Relaxed structures: P63mc PbI2(0001) on F-43m InSb(111)A

4 cells of PbI2(0001) on 4 of InSb(111)A, with [2-1-10] along [10-1]; the film is strained by +1.0% and +1.0% in the plane and −1.1% along its normal. The learned potential PET-MAD placed the film on the substrate, for up to three pairs of terminations. DFT then relaxed up to 6 Å on each side of the interface, with the rest of the substrate held and the rest of the film rigid, and the same atoms of each slab alone.

The interface (32 I, 24 In, 16 Pb and 24 Sb atoms), relaxed in r2SCAN+rVV10:
96
Lattice="9.2313 0 0 -4.6157 7.9946 0 0 0 64" pbc="T T F"
In 9.188 0.015 7.116
Sb -2.288 3.994 9.649
Sb 2.289 3.996 9.654
Sb 0.003 7.962 9.65
Sb 4.62 7.984 10.054
In 2.422 1.385 10.711
In 6.815 1.385 10.711
In 4.617 5.19 10.709
In -0.002 5.319 10.697
Sb 2.308 1.332 13.564
Sb 6.923 1.332 13.564
Sb 0 5.33 13.564
Sb 4.616 5.33 13.564
In 0 2.665 14.506
In 4.616 2.665 14.506
In -2.308 6.662 14.506
In 2.308 6.662 14.506
Sb 0 2.665 17.333
Sb 4.616 2.665 17.333
Sb -2.308 6.662 17.333
Sb 2.308 6.662 17.333
In 0 0 18.275
In 4.616 0 18.275
In -2.308 3.997 18.275
In 2.308 3.997 18.275
Sb 0 0 21.102
Sb 4.616 0 21.102
Sb -2.308 3.997 21.102
Sb 2.308 3.997 21.102
In 2.308 1.332 22.044
In 6.923 1.332 22.044
In 0 5.33 22.044
In 4.616 5.33 22.044
Sb 2.298 1.341 24.854
Sb 6.928 1.334 24.856
Sb -0.013 5.34 24.893
Sb 4.607 5.343 24.854
In -0.004 2.659 25.849
In 4.615 2.671 25.778
In 2.313 6.674 25.848
In -2.336 6.684 25.852
Sb 4.63 2.664 28.638
Sb 0.011 2.301 28.696
In -2.121 4.136 28.741
In 2.136 4.1 28.735
Sb 2.63 6.84 28.695
Sb -2.695 6.892 28.697
In -0.022 7.776 28.74
I 2.297 3.973 32.205
I 6.908 3.974 32.205
I -0.015 7.973 32.206
I 4.6 7.972 32.198
Pb -0.013 2.616 34.044
Pb 2.316 6.649 34.044
Pb -2.344 6.65 34.046
Pb 4.602 2.64 34.054
I 2.298 1.313 35.907
I 6.905 1.312 35.904
I -0.016 5.307 35.886
I 4.6 5.298 35.906
I 2.298 3.971 39.199
I 6.914 3.971 39.199
I -0.01 7.968 39.199
I 4.606 7.968 39.199
Pb 2.298 1.306 41.056
Pb 6.914 1.306 41.056
Pb -0.01 5.303 41.056
Pb 4.606 5.303 41.056
I -0.01 2.638 42.911
I 4.606 2.638 42.911
I -2.317 6.636 42.911
I 2.298 6.636 42.911
I 2.3 3.972 46.182
I 6.916 3.972 46.182
I -0.008 7.969 46.182
I 4.608 7.969 46.182
Pb -0.008 2.639 48.038
Pb 4.607 2.639 48.038
Pb -2.316 6.636 48.038
Pb 2.3 6.636 48.038
I 2.3 1.307 49.893
I 6.916 1.307 49.893
I -0.008 5.304 49.893
I 4.608 5.304 49.893
I 2.299 3.969 53.205
I 6.915 3.969 53.205
I -0.009 7.966 53.205
I 4.607 7.966 53.205
Pb 2.302 1.302 55.055
Pb 6.917 1.302 55.055
Pb -0.006 5.3 55.055
Pb 4.609 5.3 55.055
I -0.008 2.636 56.915
I 4.608 2.636 56.915
I -2.316 6.633 56.915
I 2.3 6.633 56.915

The strained slab of P63mc PbI2(0001) alone (32 I and 16 Pb atoms), relaxed in r2SCAN+rVV10:
48
Lattice="9.2313 0 0 -4.6157 7.9946 0 0 0 38.4" pbc="T T F"
I 2.297 3.967 6.837
I 6.915 3.966 6.836
I -0.01 7.962 6.837
I 4.606 7.964 6.835
Pb -0.007 2.633 8.696
Pb 4.609 2.633 8.696
Pb -2.315 6.63 8.696
Pb 2.3 6.631 8.697
I 2.297 1.302 10.548
I 6.915 1.302 10.549
I 4.605 5.301 10.549
I -0.01 5.299 10.55
I 2.3 3.97 13.85
I 6.915 3.97 13.85
I -0.008 7.967 13.85
I 4.607 7.967 13.85
Pb 2.299 1.305 15.706
Pb 6.915 1.305 15.706
Pb -0.009 5.302 15.706
Pb 4.607 5.302 15.706
I -0.008 2.637 17.561
I 4.607 2.637 17.561
I -2.316 6.634 17.561
I 2.299 6.634 17.561
I 2.301 3.97 20.832
I 6.917 3.97 20.832
I -0.007 7.967 20.832
I 4.609 7.967 20.832
Pb -0.007 2.638 22.688
Pb 4.609 2.638 22.688
Pb -2.315 6.635 22.688
Pb 2.301 6.635 22.688
I 2.301 1.305 24.543
I 6.917 1.305 24.543
I -0.007 5.303 24.543
I 4.609 5.303 24.543
I 2.3 3.967 27.855
I 6.916 3.967 27.855
I -0.008 7.965 27.855
I 4.608 7.965 27.855
Pb 2.303 1.301 29.705
Pb 6.918 1.301 29.705
Pb -0.005 5.298 29.705
Pb 4.611 5.298 29.705
I -0.007 2.635 31.565
I 4.609 2.635 31.565
I -2.315 6.632 31.565
I 2.301 6.632 31.565

The interface (32 I, 24 In, 16 Pb and 24 Sb atoms), relaxed in r2SCAN+rVV10:
96
Lattice="9.2313 0 0 -4.6157 7.9946 0 0 0 61.44" pbc="T T F"
Sb 4.703 0.044 6.554
Sb 9.156 0.042 6.558
Sb 6.927 3.902 6.555
In 2.316 0.722 7.846
In -0.515 5.628 7.841
In 5.147 5.63 7.848
In 6.93 1.331 7.851
Sb 2.31 1.347 10.601
Sb 0.013 5.321 10.602
Sb 4.603 5.32 10.603
Sb 6.924 1.331 10.666
In 0 2.665 11.56
In 4.616 2.665 11.56
In -2.308 6.662 11.56
In 2.308 6.662 11.56
Sb 0 2.665 14.386
Sb 4.616 2.665 14.386
Sb -2.308 6.662 14.386
Sb 2.308 6.662 14.386
In 0 0 15.329
In 4.616 0 15.329
In -2.308 3.997 15.329
In 2.308 3.997 15.329
Sb 0 0 18.155
Sb 4.616 0 18.155
Sb -2.308 3.997 18.155
Sb 2.308 3.997 18.155
In 2.308 1.332 19.097
In 6.923 1.332 19.097
In 0 5.33 19.097
In 4.616 5.33 19.097
Sb 2.308 1.332 21.924
Sb 6.923 1.332 21.924
Sb 0 5.33 21.924
Sb 4.616 5.33 21.924
In 0.011 2.666 22.799
In 2.308 6.654 22.784
In -2.302 6.676 22.909
In 4.598 2.663 22.974
Sb 0.032 2.633 25.595
Sb 2.166 6.654 25.564
Sb -2.156 6.763 25.762
Sb 4.513 2.619 25.879
In -2.311 4.011 26.3
In 4.55 7.89 26.276
In 2.198 4.081 26.739
In 0.15 7.99 27.123
I 8.588 0.215 29.097
I -1.49 4.242 29.159
Sb 1.364 4.441 29.487
Pb 1.04 7.491 29.936
I 4.419 3.812 30.156
I -1.971 7.891 30.621
Pb 6.657 2.252 32.145
Pb 4.763 6.424 32.131
Pb 2.171 2.669 32.192
I -2.263 4.926 33.649
I 2.242 5.435 33.697
I -0.167 1.139 33.886
I 4.51 1.361 33.981
I 2.232 0 37.13
I 6.848 0 37.13
I -0.076 3.997 37.13
I 4.54 3.997 37.13
Pb -0.076 1.332 38.986
Pb 4.54 1.332 38.986
Pb -2.384 5.33 38.986
Pb 2.232 5.33 38.986
I 2.232 2.665 40.841
I 6.848 2.665 40.841
I -0.076 6.662 40.841
I 4.54 6.662 40.841
I 2.234 0.001 44.112
I 6.85 0.001 44.112
I -0.074 3.998 44.112
I 4.542 3.998 44.112
Pb 2.233 2.665 45.969
Pb 6.849 2.665 45.969
Pb -0.074 6.662 45.969
Pb 4.541 6.662 45.969
I -0.074 1.333 47.823
I 4.542 1.333 47.823
I -2.382 5.33 47.823
I 2.234 5.33 47.823
I -0.075 3.995 51.135
I 4.541 3.995 51.135
I -2.383 7.992 51.135
I 2.233 7.992 51.135
Pb -0.072 1.329 52.985
Pb 4.543 1.329 52.985
Pb -2.38 5.326 52.985
Pb 2.235 5.326 52.985
I 2.234 2.662 54.846
I 6.849 2.662 54.846
I -0.074 6.659 54.846
I 4.542 6.659 54.846
